Relaxed structures: CdGa4P4S

In CdGa4P4S, one Ga atom in 12 (site 2 of 4) was replaced by Ti, Ge or Hg. All runs used one cell of 30 atoms, in which the atoms and the lattice relaxed.

CdGa4P4S (Cm), relaxed in r2SCAN (VASP):
{"group": "Cm", "cell": {"a": 6.731, "b": 3.886, "c": 16.303, "beta": 97.91}, "sites": [["Cd", "2a", 0.4986, 0.5, 0.9995], ["Ga", "2a", 0.0993, 0.5, 0.7972], ["Ga", "2a", 0.2015, 0, 0.6032], ["Ga", "2a", 0.3035, 0.5, 0.4091], ["Ga", "2a", 0.4055, 0, 0.216], ["P", "2a", 0.0505, 0.5, 0.6504], ["P", "2a", 0.1525, 0, 0.4564], ["P", "2a", 0.2541, 0.5, 0.2622], ["P", "2a", 0.4484, 0.5, 0.8447], ["S", "2a", 0.3569, 0, 0.0737]]}

Ti substituting for Ga (site 2 of 4) in CdGa4P4S (Cm), 1 in 12, spin-polarized, relaxed in r2SCAN (VASP):
30
Lattice="5.8508 -3.378 0.0041 -5.8514 -3.379 -0.002 1.9419 -1.1212 -16.1685" pbc="T T T"
Cd 1.944 -7.862 -16.158
Cd -0.021 -4.51 -16.16
Cd 3.909 -4.509 -16.151
S 1.943 -5.617 -14.971
S 0.006 -2.256 -14.974
S 3.885 -2.253 -14.971
Ga 1.95 -5.629 -12.671
Ga 0.002 -2.254 -12.676
Ga 3.899 -2.253 -12.671
P -1.951 -3.378 -11.936
P 1.949 -3.377 -11.929
P 5.85 -3.378 -11.932
Ga -1.95 -3.378 -9.561
Ga 1.947 -3.377 -9.556
Ga 5.85 -3.379 -9.557
P -3.9 -4.501 -8.804
P -0.003 -4.507 -8.802
P 3.895 -4.501 -8.802
Ga -3.898 -4.494 -6.432
Ga -0.008 -4.513 -6.43
Ga 3.879 -4.492 -6.431
P 1.941 -5.625 -5.653
P -0.01 -2.246 -5.703
P 3.892 -2.247 -5.653
Ga 1.943 -5.624 -3.268
Ti -0.007 -2.248 -3.263
Ga 3.891 -2.25 -3.268
P -0.007 -6.713 -2.49
P -1.992 -3.396 -2.492
P 1.976 -3.393 -2.482

Ti substituting for Ga (site 2 of 4) in CdGa4P4S (Cm), 1 in 12, spin-polarized, relaxed in PBEsol (VASP):
30
Lattice="5.8316 -3.3669 0.0026 -5.8324 -3.3682 -0.0013 1.9385 -1.1192 -16.0762" pbc="T T T"
Cd 1.944 -7.844 -16.062
Cd -0.012 -4.498 -16.064
Cd 3.9 -4.497 -16.055
S 1.942 -5.604 -14.907
S 0.011 -2.251 -14.91
S 3.88 -2.248 -14.907
Ga 1.938 -5.608 -12.611
Ga -0.003 -2.243 -12.615
Ga 3.882 -2.243 -12.611
P -1.949 -3.365 -11.876
P 1.938 -3.364 -11.869
P 5.827 -3.365 -11.873
Ga -1.946 -3.365 -9.507
Ga 1.939 -3.365 -9.503
Ga 5.828 -3.366 -9.504
P -3.889 -4.487 -8.752
P -0.004 -4.492 -8.75
P 3.881 -4.486 -8.749
Ga -3.88 -4.481 -6.386
Ga -0.005 -4.502 -6.385
Ga 3.871 -4.48 -6.384
P -0.004 -2.243 -5.654
P 1.939 -5.609 -5.614
P 3.883 -2.242 -5.614
Ga 1.939 -5.608 -3.238
Ti -0.003 -2.243 -3.239
Ga 3.882 -2.243 -3.238
P -0.004 -6.709 -2.471
P -1.969 -3.378 -2.472
P 1.961 -3.377 -2.463

Ge substituting for Ga (site 2 of 4) in CdGa4P4S (Cm), 1 in 12, relaxed in r2SCAN (VASP):
30
Lattice="5.8572 -3.3817 0.0028 -5.858 -3.383 -0.0014 1.9467 -1.1239 -16.1107" pbc="T T T"
Cd 0 -4.502 -16.095
Cd 3.889 -4.5 -16.098
Cd 1.946 -1.132 -16.095
S -1.956 -5.632 -14.929
S 1.946 -5.638 -14.927
S -0.013 -2.248 -14.931
Ga 1.949 -5.635 -12.615
Ga -0.003 -2.253 -12.616
Ga 3.902 -2.253 -12.615
P -1.957 -3.381 -11.889
P 1.95 -3.381 -11.889
P 5.854 -3.379 -11.887
Ga 0.003 -6.766 -9.515
Ga -1.95 -3.385 -9.516
Ga 1.954 -3.383 -9.514
P 0.001 -4.507 -8.763
P 3.91 -4.512 -8.766
P 1.951 -1.13 -8.763
Ga -3.899 -4.506 -6.399
Ga -0.001 -4.518 -6.398
Ga 3.892 -4.502 -6.401
P 1.95 -5.636 -5.648
P -0.005 -2.252 -5.642
P 3.903 -2.253 -5.648
Ga -1.956 -5.632 -3.293
Ga 1.946 -5.637 -3.291
Ge -0.009 -2.25 -3.245
P -0.003 -6.722 -2.493
P -1.991 -3.401 -2.494
P 1.976 -3.396 -2.5

Ge substituting for Ga (site 2 of 4) in CdGa4P4S (Cm), 1 in 12, relaxed in PBEsol (VASP):
30
Lattice="5.8382 -3.3707 0.0024 -5.8399 -3.3736 -0.0012 1.9411 -1.1207 -16.0296" pbc="T T T"
Cd 0.007 -4.488 -16.005
Cd 3.877 -4.487 -16.01
Cd 1.943 -1.134 -16.005
S -1.944 -5.616 -14.872
S 1.942 -5.625 -14.871
S -0.012 -2.241 -14.872
Ga 1.939 -5.617 -12.561
Ga -0.006 -2.245 -12.56
Ga 3.886 -2.244 -12.561
P -1.953 -3.37 -11.836
P 1.941 -3.369 -11.836
P 5.832 -3.367 -11.834
Ga -0.003 -6.742 -9.469
Ga -1.95 -3.372 -9.47
Ga 1.942 -3.37 -9.469
P -0.004 -4.491 -8.72
P 3.893 -4.496 -8.723
P 1.94 -1.124 -8.72
Ga -3.888 -4.493 -6.362
Ga -0.002 -4.504 -6.361
Ga 3.881 -4.489 -6.363
P 1.944 -5.62 -5.617
P -0.004 -2.246 -5.607
P 3.892 -2.246 -5.617
Ga -1.946 -5.617 -3.271
Ga 1.943 -5.623 -3.27
Ge -0.005 -2.246 -3.219
P 0 -6.709 -2.467
P -1.977 -3.391 -2.469
P 1.972 -3.387 -2.477

Hg substituting for Ga (site 2 of 4) in CdGa4P4S (Cm), 1 in 12, relaxed in r2SCAN (VASP):
30
Lattice="5.8508 -3.378 -0.0009 -5.8509 -3.3782 0.0005 1.9522 -1.1271 -16.2651" pbc="T T T"
Cd 1.95 -7.838 -16.229
Cd -0.038 -4.525 -16.228
Cd 3.932 -4.522 -16.231
S 1.949 -5.596 -15.039
S 0.027 -2.268 -15.045
S 3.87 -2.268 -15.039
Ga 1.956 -5.628 -12.74
Ga 0.01 -2.258 -12.748
Ga 3.901 -2.258 -12.74
P -1.942 -3.379 -12.007
P 1.953 -3.379 -11.991
P 5.856 -3.384 -12.008
Ga -1.939 -3.379 -9.629
Ga 1.95 -3.378 -9.62
Ga 5.857 -3.388 -9.63
P -3.886 -4.5 -8.871
P 0.004 -4.519 -8.872
P 3.898 -4.502 -8.872
Ga 0.002 -4.504 -6.493
Ga 3.906 -4.507 -6.493
Ga 1.951 -1.127 -6.493
P 0.004 -2.254 -5.809
P 1.952 -5.631 -5.704
P 3.902 -2.253 -5.704
Ga 1.945 -5.626 -3.324
Hg -0.008 -2.247 -3.283
Ga 3.895 -2.249 -3.324
P -0.006 -6.617 -2.455
P -2.074 -3.443 -2.455
P 2.062 -3.442 -2.458

Hg substituting for Ga (site 2 of 4) in CdGa4P4S (Cm), 1 in 12, relaxed in PBEsol (VASP):
30
Lattice="5.8308 -3.3664 -0.0009 -5.8316 -3.3679 0.0005 1.9456 -1.1233 -16.1678" pbc="T T T"
Cd 1.946 -7.811 -16.127
Cd -0.038 -4.515 -16.126
Cd 3.924 -4.511 -16.129
S 1.944 -5.576 -14.968
S 0.032 -2.263 -14.977
S 3.857 -2.263 -14.968
Ga 1.944 -5.606 -12.674
Ga 0.006 -2.248 -12.685
Ga 3.882 -2.248 -12.674
P -1.94 -3.366 -11.945
P 1.941 -3.366 -11.926
P 5.832 -3.37 -11.946
Ga -1.937 -3.365 -9.575
Ga 1.939 -3.365 -9.562
Ga 5.832 -3.374 -9.576
P -3.877 -4.484 -8.819
P 0 -4.502 -8.819
P 3.881 -4.486 -8.819
Ga 0.001 -4.491 -6.447
Ga 3.891 -4.491 -6.446
Ga 1.945 -1.123 -6.447
P 0.004 -2.247 -5.763
P 1.945 -5.612 -5.663
P 3.889 -2.246 -5.663
Ga 1.943 -5.611 -3.289
Hg -0.002 -2.244 -3.255
Ga 3.887 -2.245 -3.289
P -0.001 -6.61 -2.433
P -2.052 -3.43 -2.433
P 2.05 -3.429 -2.435
